Relaxed structures: GaAs/Al0.875Ga0.125As0.25P0.75 on GaAs(001)

Each layer is strained to the substrate's lattice, and an alloy is one quasirandom cell.

Bulk Al0.875Ga0.125As0.25P0.75, strained in its (001) plane (14 Al, 4 As, 2 Ga and 12 P atoms), relaxed in r2SCAN+rVV10:
32
Lattice="7.9917 0 0 0 7.9917 0 0 0 10.7341" pbc="T T T"
Al 7.99 7.945 0.637
Al 3.997 7.989 0.6
Al 4.004 3.999 0.68
Al 7.984 4.038 0.717
P 2.006 4.003 2.023
P 5.985 4.003 2.023
As 2.006 7.986 2.027
As 5.984 7.985 2.027
Al 1.998 2.041 3.391
Al 5.994 2.048 3.381
Al 5.987 5.945 3.391
Al 2.004 5.951 3.401
P 4.003 2.019 4.705
P 7.984 2.02 4.707
P 4.004 5.974 4.708
P 7.983 5.973 4.71
Al 7.949 0.003 6.002
Al 4 4.001 6.048
Ga 4.036 7.988 6
Al 7.988 3.994 6.058
P 2.005 4.004 7.363
P 5.987 4.002 7.365
As 2.001 7.985 7.372
P 5.988 7.986 7.369
Al 2.043 2.049 8.707
Ga 5.954 2.006 8.677
Al 2.002 5.944 8.742
Al 5.989 5.984 8.707
P 7.984 5.969 10.045
P 4.004 2.02 10.056
As 7.988 2.017 10.055
P 4.003 5.971 10.05

A superlattice of the two layers (22 Al, 30 As, 26 Ga and 18 P atoms), relaxed in r2SCAN:
96
Lattice="7.9917 0 0 0 7.9917 0 0 0 33.054" pbc="T T T"
Ga 0.002 0 0.682
Ga 3.994 0.003 0.688
Ga 0.001 3.995 0.709
Ga 3.995 3.991 0.717
As 1.996 0.002 2.105
As 5.995 0.002 2.102
As 1.996 3.993 2.125
As 5.996 3.994 2.123
Ga 1.996 1.994 3.528
Ga 5.995 1.994 3.526
Ga 1.997 5.997 3.524
Ga 5.994 5.997 3.522
As 0 1.995 4.942
As 3.996 1.995 4.939
As 0 5.997 4.938
As 3.996 5.997 4.937
Ga 3.996 -0.001 6.355
Ga 0 3.996 6.352
Ga 3.996 3.996 6.351
Ga 0 7.991 6.356
As 1.998 0 7.766
As 5.993 -0.001 7.766
As 1.998 3.996 7.766
As 5.994 3.996 7.766
Ga 1.998 1.997 9.179
Ga 5.994 1.997 9.179
Ga 1.998 5.995 9.18
Ga 5.994 5.995 9.179
As 0 1.995 10.591
As 3.996 1.995 10.591
As 0 5.996 10.592
As 3.996 5.996 10.592
Ga -0.001 0 12.01
Ga 3.997 0 12.01
Ga 0 3.996 11.998
Ga 3.996 3.995 11.998
As 1.998 0.001 13.425
As 5.994 0.001 13.428
As 1.998 3.995 13.406
As 5.994 3.995 13.408
Ga 1.996 2.008 14.831
Ga 5.996 2.008 14.835
Ga 1.999 5.984 14.826
Ga 5.993 5.983 14.83
As 3.994 2.016 16.25
As 0.002 5.975 16.248
As 3.994 5.976 16.249
As 0.002 2.016 16.25
Al 3.995 0.001 17.626
Al 0.001 7.991 17.625
Al 0.004 3.996 17.696
Al 3.991 3.996 17.696
As 1.996 0.002 19.036
As 5.995 0.002 19.031
P 1.997 3.995 19.034
P 5.995 3.995 19.012
Al 1.997 2.041 20.405
Al 5.995 2.051 20.388
Al 5.997 5.942 20.382
Al 1.994 5.952 20.4
P 4.005 2.02 21.71
P 7.983 2.021 21.716
P 4.005 5.972 21.694
P 7.981 5.973 21.716
Al 7.948 0.002 23.006
Al 4 4.005 23.046
Ga 4.038 7.984 22.997
Al 7.987 3.996 23.062
P 2.007 4.006 24.364
P 5.985 4.005 24.366
As 2.002 7.985 24.372
P 5.987 7.984 24.368
Al 2.044 2.05 25.707
Ga 5.951 2.007 25.674
Al 2.003 5.944 25.743
Al 5.988 5.984 25.708
P 4.005 5.972 27.05
P 7.982 5.969 27.045
P 4.004 2.02 27.055
As 7.986 2.017 27.054
Al 3.997 7.989 28.333
Al 4.008 4 28.414
Al 7.98 4.039 28.449
Al 7.989 7.944 28.37
P 2.006 4.004 29.746
P 5.985 4.005 29.767
As 2.007 7.985 29.754
As 5.983 7.984 29.759
Al 1.998 2.045 31.108
Al 5.993 2.041 31.116
Al 2.008 5.948 31.123
Al 5.983 5.951 31.132
P 0.002 2.014 32.422
P 3.994 2.014 32.425
P 0.002 5.978 32.426
P 3.993 5.977 32.445
